Relaxed crystal structures

NiScSe (I4/mmm), relaxed in r2SCAN+rVV10:
{"group": "I4/mmm", "cell": {"a": 3.476, "c": 19.515}, "sites": [["Ni", "4e", 0, 0, 0.2251], ["Sc", "4e", 0, 0, 0.3534], ["Se", "4e", 0, 0, 0.0942]]}

NiScSe (Pnma), relaxed in r2SCAN+rVV10:
{"group": "Pnma", "cell": {"a": 6.386, "b": 3.775, "c": 7.559}, "sites": [["Sc", "4c", 0.022, 0.25, 0.6785], ["Ni", "4c", 0.164, 0.25, 0.0715], ["Se", "4c", 0.7791, 0.25, 0.1143]]}

CoScSe (Pnma), relaxed in r2SCAN+rVV10:
{"group": "Pnma", "cell": {"a": 6.427, "b": 3.792, "c": 7.148}, "sites": [["Sc", "4c", 0.0231, 0.25, 0.6872], ["Co", "4c", 0.1392, 0.25, 0.062], ["Se", "4c", 0.7637, 0.25, 0.1192]]}

NiScSe (P4/nmm), relaxed in r2SCAN+rVV10:
{"group": "P4/nmm", "origin": 2, "cell": {"a": 3.557, "c": 8.308}, "sites": [["Ni", "2a", 0.75, 0.25, 0], ["Sc", "2c", 0.25, 0.25, 0.2521], ["Se", "2c", 0.25, 0.25, 0.6429]]}

NiScSe (P4/nmm), relaxed in r2SCAN+rVV10:
{"group": "P4/nmm", "origin": 2, "cell": {"a": 3.49, "c": 8.862}, "sites": [["Ni", "2c", 0.25, 0.25, 0.9467], ["Sc", "2c", 0.25, 0.25, 0.2286], ["Se", "2c", 0.25, 0.25, 0.6593]]}

NiScSe (P3), relaxed in r2SCAN+rVV10:
{"group": "P3", "cell": {"a": 6.5, "c": 30.684}, "sites": [["Ni", "1a", 0, 0, 0], ["Ni", "3d", 0.4328, 0.1425, -0.0001], ["Ni", "3d", 0.5672, 0.8575, 0.0002], ["Ni", "1c", "2/3", "1/3", 0.0692], ["Ni", "3d", 0.2374, 0.1832, 0.0629], ["Ni", "3d", 0.0956, 0.4706, 0.0686], ["Ni", "1b", "1/3", "2/3", 0.9311], ["Ni", "3d", 0.7624, 0.8165, 0.9372], ["Ni", "3d", 0.9044, 0.5293, 0.9315], ["Sc", "3d", 0.6547, -0.0056, 0.1327], ["Se", "1a", 0, 0, 0.188], ["Se", "1b", "1/3", "2/3", 0.1908], ["Se", "1c", "2/3", "1/3", 0.1896], ["Sc", "3d", 0.3325, 0.0019, 0.244], ["Se", "3d", 0.6677, 0.0014, 0.2939], ["Sc", "1b", "1/3", "2/3", 0.3442], ["Se", "3d", 0.3335, 0.0016, 0.3956], ["Sc", "3d", 0.6664, -0.0004, 0.4455], ["Se", "1a", 0, 0, 0.4997], ["Se", "1b", "1/3", "2/3", 0.4989], ["Se", "1c", "2/3", "1/3", 0.4997], ["Sc", "3d", 0.3332, -0.0024, 0.5523], ["Se", "3d", 0.6616, -0.0052, 0.6043], ["Sc", "1a", 0, 0, 0.656], ["Sc", "1c", "2/3", "1/3", 0.6557], ["Se", "3d", 0.334, -0.007, 0.7058], ["Sc", "3d", 0.6672, -0.0018, 0.7576], ["Se", "1a", 0, 0, 0.8123], ["Se", "1b", "1/3", "2/3", 0.8112], ["Se", "1c", "2/3", "1/3", 0.8095], ["Sc", "3d", 0.3453, 0.0052, 0.8674]]}

NiScSe (Immm), relaxed in r2SCAN+rVV10:
{"group": "Immm", "cell": {"a": 3.729, "b": 5.271, "c": 148.096}, "sites": [["Ni", "2a", 0, 0, 0], ["Ni", "2d", 0, 0.5, 0], ["Ni", "8l", 0.5, 0.2308, 0.008], ["Ni", "8l", 0.5, 0.2483, 0.0252], ["Ni", "8l", 0.5, 0.247, 0.0425], ["Ni", "8l", 0.5, 0.2481, 0.0601], ["Sc", "4j", 0, 0.5, 0.0168], ["Ni", "4i", 0, 0, 0.0162], ["Sc", "4i", 0, 0, 0.034], ["Ni", "4j", 0, 0.5, 0.0337], ["Sc", "4j", 0, 0.5, 0.0506], ["Ni", "4i", 0, 0, 0.0517], ["Sc", "4i", 0, 0, 0.0692], ["Ni", "4j", 0, 0.5, 0.0669], ["Sc", "4i", 0.5, 0.5, 0.0793], ["Se", "4j", 0.5, 0, 0.0833], ["Sc", "4i", 0, 0, 0.0964], ["Se", "4j", 0, 0.5, 0.0929], ["Se", "4j", 0.5, 0, 0.109], ["Sc", "4i", 0, 0, 0.1221], ["Se", "4j", 0, 0.5, 0.1233], ["Sc", "4i", 0.5, 0.5, 0.1364], ["Se", "4j", 0.5, 0, 0.135], ["Se", "4j", 0, 0.5, 0.1493], ["Sc", "4i", 0.5, 0.5, 0.1623], ["Se", "4j", 0.5, 0, 0.1636], ["Sc", "4i", 0, 0, 0.1766], ["Se", "4j", 0, 0.5, 0.1752], ["Se", "4j", 0.5, 0, 0.1896], ["Sc", "4i", 0, 0, 0.2025], ["Se", "4j", 0, 0.5, 0.2039], ["Sc", "4i", 0.5, 0.5, 0.2169], ["Se", "4j", 0.5, 0, 0.2155], ["Se", "4j", 0, 0.5, 0.2299], ["Sc", "4i", 0.5, 0.5, 0.2428], ["Se", "4j", 0.5, 0, 0.2442]]}

NiScSe (P2/m), relaxed in r2SCAN+rVV10:
{"group": "P2/m", "cell": {"a": 6.632, "b": 3.75, "c": 55.943, "beta": 91.51}, "sites": [["Ni", "1a", 0, 0, 0], ["Ni", "1d", 0.5, 0, 0], ["Ni", "2n", 0.2546, 0.5, -0.0004], ["Sc", "2m", 0.2573, 0, 0.0334], ["Ni", "2m", 0.7591, 0, 0.0319], ["Ni", "2n", 0.9897, 0.5, 0.0315], ["Ni", "2n", 0.5267, 0.5, 0.0339], ["Ni", "2m", 0.9983, 0, 0.0662], ["Ni", "2m", 0.5409, 0, 0.0646], ["Ni", "2n", 0.245, 0.5, 0.065], ["Ni", "2n", 0.7756, 0.5, 0.0653], ["Ni", "2n", 0.0214, 0.5, 0.0978], ["Ni", "2n", 0.5134, 0.5, 0.0924], ["Ni", "2m", 0.2808, 0, 0.0932], ["Ni", "2m", 0.7701, 0, 0.0997], ["Sc", "2m", 0.1103, 0, 0.1299], ["Sc", "2n", 0.664, 0.5, 0.1302], ["Se", "2m", 0.4739, 0, 0.1605], ["Se", "2n", 0.9788, 0.5, 0.163], ["Sc", "2m", 0.8132, 0, 0.1912], ["Sc", "2n", 0.3163, 0.5, 0.1909], ["Se", "2m", 0.1515, 0, 0.2183], ["Se", "2n", 0.6559, 0.5, 0.2192], ["Sc", "2m", 0.482, 0, 0.2462], ["Se", "2m", 0.8153, 0, 0.2746], ["Se", "2n", 0.3116, 0.5, 0.2741], ["Sc", "2m", 0.1486, 0, 0.3022], ["Sc", "2n", 0.6547, 0.5, 0.3019], ["Se", "2m", 0.488, 0, 0.3311], ["Se", "2n", 0.9884, 0.5, 0.331], ["Sc", "2m", 0.8274, 0, 0.3599], ["Sc", "2n", 0.3219, 0.5, 0.3603], ["Se", "2m", 0.1607, 0, 0.3876], ["Se", "2n", 0.6657, 0.5, 0.388], ["Sc", "2m", 0.4944, 0, 0.4154], ["Se", "2m", 0.8276, 0, 0.4435], ["Se", "2n", 0.3234, 0.5, 0.4431], ["Sc", "2m", 0.1614, 0, 0.4712], ["Sc", "2n", 0.6669, 0.5, 0.4708], ["Se", "1g", 0.5, 0, 0.5], ["Se", "1f", 0, 0.5, 0.5]]}

ScNi3 (Pm-3m), relaxed in r2SCAN+rVV10:
{"group": "Pm-3m", "cell": {"a": 3.659}, "sites": [["Sc", "1a", 0, 0, 0], ["Ni", "3c", 0, 0.5, 0.5]]}

NiScSe (P-1), relaxed in r2SCAN+rVV10:
{"group": "P-1", "cell": {"a": 6.535, "b": 6.528, "c": 35.392, "alpha": 91.73, "beta": 86.51, "gamma": 120.12}, "sites": [["Sc", "2i", 0.652, 0.3332, 0.0446], ["Ni", "2i", 0.2189, 0.1988, 0.028], ["Ni", "2i", 0.7923, 0.0293, 0.0279], ["Ni", "2i", 0.9612, 0.7722, 0.028], ["Ni", "2i", 0.0942, 0.4716, 0.0266], ["Ni", "2i", 0.5191, 0.631, 0.0267], ["Ni", "2i", 0.3597, 0.8966, 0.0266], ["Ni", "2i", 0.2228, 0.0398, 0.0859], ["Ni", "2i", 0.9317, 0.2101, 0.0858], ["Ni", "2i", 0.7619, 0.7496, 0.0861], ["Ni", "2i", 0.5149, 0.9155, 0.086], ["Ni", "2i", 0.056, 0.6269, 0.086], ["Ni", "2i", 0.345, 0.4564, 0.0863], ["Sc", "2i", 0.9548, 0.0018, 0.1428], ["Sc", "2i", 0.2866, 0.6677, 0.1426], ["Sc", "2i", 0.623, 0.3341, 0.1321], ["Se", "2i", 0.2775, 0.0069, 0.1884], ["Se", "2i", 0.9223, 0.3342, 0.187], ["Se", "2i", 0.6031, 0.6605, 0.1883], ["Sc", "2i", 0.5895, -0.0026, 0.2333], ["Sc", "2i", 0.9229, 0.6701, 0.2333], ["Se", "2i", 0.9091, 0.0013, 0.2769], ["Se", "2i", 0.2402, 0.6662, 0.2771], ["Se", "2i", 0.5757, 0.3335, 0.277], ["Sc", "2i", 0.2273, 0.002, 0.3201], ["Sc", "2i", 0.8933, 0.3306, 0.3202], ["Se", "2i", 0.5445, -0.0045, 0.3652], ["Se", "2i", 0.8748, 0.6664, 0.3656], ["Se", "2i", 0.2166, 0.3383, 0.3657], ["Sc", "2i", 0.8627, -0.0003, 0.4107], ["Sc", "2i", 0.1968, 0.6659, 0.4108], ["Sc", "2i", 0.5295, 0.3332, 0.4107], ["Se", "2i", 0.1863, -0.0003, 0.4559], ["Se", "2i", 0.8426, 0.3272, 0.456], ["Se", "2i", 0.5149, 0.6732, 0.4561], ["Sc", "2i", 0.1699, 0.3352, 0.5001]]}

NiScSe (P-3m1), relaxed in r2SCAN+rVV10:
{"group": "P-3m1", "cell": {"a": 4.032, "c": 8.781}, "sites": [["Ni", "2d", "1/3", "2/3", 0.0393], ["Sc", "2c", 0, 0, 0.1887], ["Se", "2d", "1/3", "2/3", 0.3241]]}

NiScSe (P21/m), relaxed in r2SCAN+rVV10:
{"group": "P2_1/m", "cell": {"a": 6.637, "b": 3.835, "c": 25.874, "beta": 94.4}, "sites": [["Ni", "2e", 0.0466, 0.25, 0.43], ["Ni", "2e", 0.0691, 0.25, 0.523], ["Ni", "2e", 0.3888, 0.25, 0.4769], ["Ni", "2e", 0.4242, 0.25, 0.568], ["Ni", "2e", 0.7326, 0.25, 0.4643], ["Ni", "2e", 0.7644, 0.25, 0.5649], ["Sc", "2e", 0.0036, 0.25, 0.2392], ["Sc", "2e", 0.1269, 0.25, 0.6262], ["Sc", "2e", 0.2441, 0.25, 0.0004], ["Sc", "2e", 0.3789, 0.25, 0.3738], ["Sc", "2e", 0.5033, 0.25, 0.7599], ["Sc", "2e", 0.6274, 0.25, 0.1213], ["Se", "2e", 0.1821, 0.25, 0.8199], ["Se", "2e", 0.3162, 0.25, 0.1808], ["Se", "2e", 0.5629, 0.25, 0.9392], ["Se", "2e", 0.6887, 0.25, 0.3027], ["Se", "2e", 0.8147, 0.25, 0.6981], ["Se", "2e", 0.9338, 0.25, 0.0599]]}
